Relaxed structures from a DFT study of Al(N(CH3)2)(CH3)2 adsorbed on Al-terminated Al3Ta(110)

They can include metastable forms and reference structures, such as a clean host or a free molecule. Learned potentials proposed many of the starting structures, and made any amorphous part.

A slab (Al67C4H12NTa18), relaxed in rev-vdW-DF2 with the first 48 atoms held:
102
Lattice="10.8783 0 0 -2.7196 12.8247 0 0 0 25" pbc="T T F"
Al 1.36 2.138 6
Al 4.079 2.138 6
Al 6.799 2.138 6
Al 9.518 2.138 6
Al -1.36 6.412 6
Al 1.36 6.412 6
Al 4.079 6.412 6
Al 6.799 6.412 6
Al -1.36 10.687 6
Al 1.36 10.687 6
Al 4.079 10.687 6
Al 6.799 10.687 6
Al 0 0 7.36
Ta 2.72 0 7.36
Al 5.439 0 7.36
Ta 8.159 0 7.36
Ta 0 4.275 7.36
Al 2.72 4.275 7.36
Ta 5.439 4.275 7.36
Al 8.159 4.275 7.36
Al 0 8.55 7.36
Ta 2.72 8.55 7.36
Al 5.439 8.55 7.36
Ta 8.159 8.55 7.36
Al 1.36 2.138 8.72
Al 4.079 2.138 8.72
Al 6.799 2.138 8.72
Al 9.518 2.138 8.72
Al -1.36 6.412 8.72
Al 1.36 6.412 8.72
Al 4.079 6.412 8.72
Al 6.799 6.412 8.72
Al -1.36 10.687 8.72
Al 1.36 10.687 8.72
Al 4.079 10.687 8.72
Al 6.799 10.687 8.72
Ta 0 0 10.079
Al 2.72 0 10.079
Ta 5.439 0 10.079
Al 8.159 0 10.079
Al 0 4.275 10.079
Ta 2.72 4.275 10.079
Al 5.439 4.275 10.079
Ta 8.159 4.275 10.079
Ta 0 8.55 10.079
Al 2.72 8.55 10.079
Ta 5.439 8.55 10.079
Al 8.159 8.55 10.079
Al 4.07 2.135 11.393
Al 6.792 2.132 11.408
Al 9.52 2.143 11.379
Al -1.357 6.41 11.375
Al 4.074 6.418 11.396
Al 6.797 6.415 11.409
Al -1.358 10.692 11.418
Al 1.362 10.683 11.415
Al 4.082 10.684 11.411
Al 6.802 10.69 11.411
Al 1.359 2.142 11.45
Al 1.358 6.412 11.491
Ta 2.73 0.007 12.796
Ta -0.035 4.278 12.82
Ta 5.424 4.274 12.776
Ta 2.737 8.545 12.768
Ta 8.163 8.551 12.787
Ta 5.443 12.817 12.781
Al 8.116 4.278 12.95
Al 0.015 0.015 13.03
Al 2.696 4.295 13.022
Al 0.018 8.526 13.016
Al 5.449 8.56 12.991
Al 2.73 12.804 12.995
Al 4.117 2.118 13.995
Al 6.787 2.136 14.048
Al 9.461 2.113 13.958
Al 4.094 6.434 14.011
Al 6.781 6.415 14.047
Al 9.471 6.414 13.967
Al 4.075 10.669 14.047
Al -1.351 10.69 14.058
Al 1.365 10.679 14.055
Al 6.805 10.69 14.051
Al 1.417 2.117 14.202
Al 1.385 6.488 14.354
Al -0.083 4.119 15.526
N 1.206 2.706 16.11
H 2.919 3.969 16.16
C 1.266 6.716 16.375
H 10.518 1.318 16.519
H 1.955 7.554 16.571
H 0.269 7.022 16.731
C 2.438 3.187 16.767
H 3.16 2.36 16.902
H 9.023 5.42 16.943
C 0.582 1.676 16.969
H 1.603 5.882 17.013
H 1.253 0.805 17.079
C 9.654 4.53 17.091
H 8.975 3.686 17.301
H 2.211 3.604 17.764
H 0.357 2.079 17.971
H -0.621 4.703 17.997

A slab (Al67C4H12NTa18), relaxed in rev-vdW-DF2 with the first 48 atoms held:
102
Lattice="10.8783 0 0 -2.7196 12.8247 0 0 0 25" pbc="T T F"
Al 1.36 2.138 6
Al 4.079 2.138 6
Al 6.799 2.138 6
Al 9.518 2.138 6
Al -1.36 6.412 6
Al 1.36 6.412 6
Al 4.079 6.412 6
Al 6.799 6.412 6
Al -1.36 10.687 6
Al 1.36 10.687 6
Al 4.079 10.687 6
Al 6.799 10.687 6
Al 0 0 7.36
Ta 2.72 0 7.36
Al 5.439 0 7.36
Ta 8.159 0 7.36
Ta 0 4.275 7.36
Al 2.72 4.275 7.36
Ta 5.439 4.275 7.36
Al 8.159 4.275 7.36
Al 0 8.55 7.36
Ta 2.72 8.55 7.36
Al 5.439 8.55 7.36
Ta 8.159 8.55 7.36
Al 1.36 2.138 8.72
Al 4.079 2.138 8.72
Al 6.799 2.138 8.72
Al 9.518 2.138 8.72
Al -1.36 6.412 8.72
Al 1.36 6.412 8.72
Al 4.079 6.412 8.72
Al 6.799 6.412 8.72
Al -1.36 10.687 8.72
Al 1.36 10.687 8.72
Al 4.079 10.687 8.72
Al 6.799 10.687 8.72
Ta 0 0 10.079
Al 2.72 0 10.079
Ta 5.439 0 10.079
Al 8.159 0 10.079
Al 0 4.275 10.079
Ta 2.72 4.275 10.079
Al 5.439 4.275 10.079
Ta 8.159 4.275 10.079
Ta 0 8.55 10.079
Al 2.72 8.55 10.079
Ta 5.439 8.55 10.079
Al 8.159 8.55 10.079
Al 1.362 2.132 11.383
Al 4.083 2.143 11.438
Al 6.797 2.147 11.428
Al 9.517 2.132 11.381
Al -1.36 6.415 11.415
Al 1.362 6.416 11.415
Al 4.078 6.408 11.405
Al 6.8 6.408 11.403
Al -1.36 10.68 11.412
Al 1.361 10.69 11.415
Al 4.076 10.692 11.418
Al 6.799 10.681 11.412
Ta 2.709 0.005 12.782
Ta 8.166 0.011 12.779
Ta 0.003 4.276 12.772
Ta 5.444 4.262 12.843
Ta 8.159 8.548 12.79
Ta 2.72 8.555 12.793
Al 2.714 4.253 12.98
Al 8.171 4.259 12.978
Al 0.001 8.55 13.009
Al 5.438 8.559 13.021
Al 8.156 12.791 12.973
Al 5.437 0.058 13.051
Al 1.319 2.11 13.982
Al 9.562 2.119 13.977
Al 4.068 6.412 14.023
Al 6.814 6.416 14.023
Al 1.361 10.7 14.05
Al 6.884 2.126 14.149
Al -1.355 6.408 14.054
Al 1.358 6.41 14.051
Al -1.358 10.692 14.05
Al 4.079 10.703 14.054
Al 6.793 10.694 14.053
Al 3.994 2.126 14.169
Al 5.593 3.792 15.717
N 4.095 2.532 16.117
H 2.76 4.192 16.089
H 7.482 1.377 16.32
C 7.182 2.437 16.35
H 8.102 3.037 16.45
H 5.121 0.709 16.517
H 2.03 2.666 16.667
C 2.953 3.279 16.675
H 3.39 0.7 16.927
C 4.305 1.319 16.93
H 6.686 5.702 17.092
H 4.927 5.903 17.096
C 5.731 5.151 17.153
H 6.639 2.523 17.309
H 3.156 3.573 17.721
H 4.545 1.574 17.979
H 5.689 4.695 18.158

A slab (Al67C4H12NTa18), relaxed in rev-vdW-DF2 with the first 48 atoms held:
102
Lattice="10.8783 0 0 -2.7196 12.8247 0 0 0 25" pbc="T T F"
Al 1.36 2.138 6
Al 4.079 2.138 6
Al 6.799 2.138 6
Al 9.518 2.138 6
Al -1.36 6.412 6
Al 1.36 6.412 6
Al 4.079 6.412 6
Al 6.799 6.412 6
Al -1.36 10.687 6
Al 1.36 10.687 6
Al 4.079 10.687 6
Al 6.799 10.687 6
Al 0 0 7.36
Ta 2.72 0 7.36
Al 5.439 0 7.36
Ta 8.159 0 7.36
Ta 0 4.275 7.36
Al 2.72 4.275 7.36
Ta 5.439 4.275 7.36
Al 8.159 4.275 7.36
Al 0 8.55 7.36
Ta 2.72 8.55 7.36
Al 5.439 8.55 7.36
Ta 8.159 8.55 7.36
Al 1.36 2.138 8.72
Al 4.079 2.138 8.72
Al 6.799 2.138 8.72
Al 9.518 2.138 8.72
Al -1.36 6.412 8.72
Al 1.36 6.412 8.72
Al 4.079 6.412 8.72
Al 6.799 6.412 8.72
Al -1.36 10.687 8.72
Al 1.36 10.687 8.72
Al 4.079 10.687 8.72
Al 6.799 10.687 8.72
Ta 0 0 10.079
Al 2.72 0 10.079
Ta 5.439 0 10.079
Al 8.159 0 10.079
Al 0 4.275 10.079
Ta 2.72 4.275 10.079
Al 5.439 4.275 10.079
Ta 8.159 4.275 10.079
Ta 0 8.55 10.079
Al 2.72 8.55 10.079
Ta 5.439 8.55 10.079
Al 8.159 8.55 10.079
Al 1.357 2.134 11.415
Al 4.08 2.144 11.411
Al 6.799 2.143 11.412
Al 9.521 2.133 11.418
Al -1.359 6.416 11.402
Al 1.358 6.409 11.416
Al 4.08 6.409 11.413
Al 6.798 6.417 11.404
Al -1.363 10.678 11.429
Al 1.359 10.693 11.379
Al 4.082 10.693 11.385
Al 6.802 10.681 11.437
Ta 0 4.27 12.794
Ta 5.439 4.276 12.789
Ta 2.72 8.549 12.772
Ta 8.165 8.562 12.842
Ta 0.007 12.816 12.779
Ta 5.43 12.816 12.783
Al 5.438 0.033 12.973
Al 2.72 4.273 13.009
Al 8.158 4.266 13.02
Al 0.012 8.564 12.978
Al 5.434 8.572 12.979
Al 8.155 12.766 13.053
Al 4.075 2.131 14.05
Al -1.345 6.408 14.021
Al 6.786 6.413 14.021
Al 1.403 10.707 13.976
Al 4.038 10.713 13.985
Al 1.358 2.123 14.05
Al 6.802 2.13 14.053
Al 9.518 2.123 14.053
Al 1.366 6.415 14.055
Al 4.078 6.415 14.05
Al -1.275 10.701 14.148
Al 6.715 10.694 14.172
Al 8.32 9.027 15.715
H 5.484 8.615 16.082
N 6.816 10.279 16.118
H -0.679 11.447 16.321
H -0.05 9.79 16.444
C -0.973 10.385 16.351
H 7.839 12.101 16.53
C 5.676 9.526 16.672
H 4.752 10.138 16.665
C 7.023 11.487 16.939
H 6.107 12.106 16.938
H 7.673 6.905 17.087
H -1.447 7.116 17.075
C 8.473 7.662 17.144
H -1.51 10.295 17.314
H 5.877 9.228 17.717
H 7.263 11.227 17.986
H 8.433 8.112 18.152
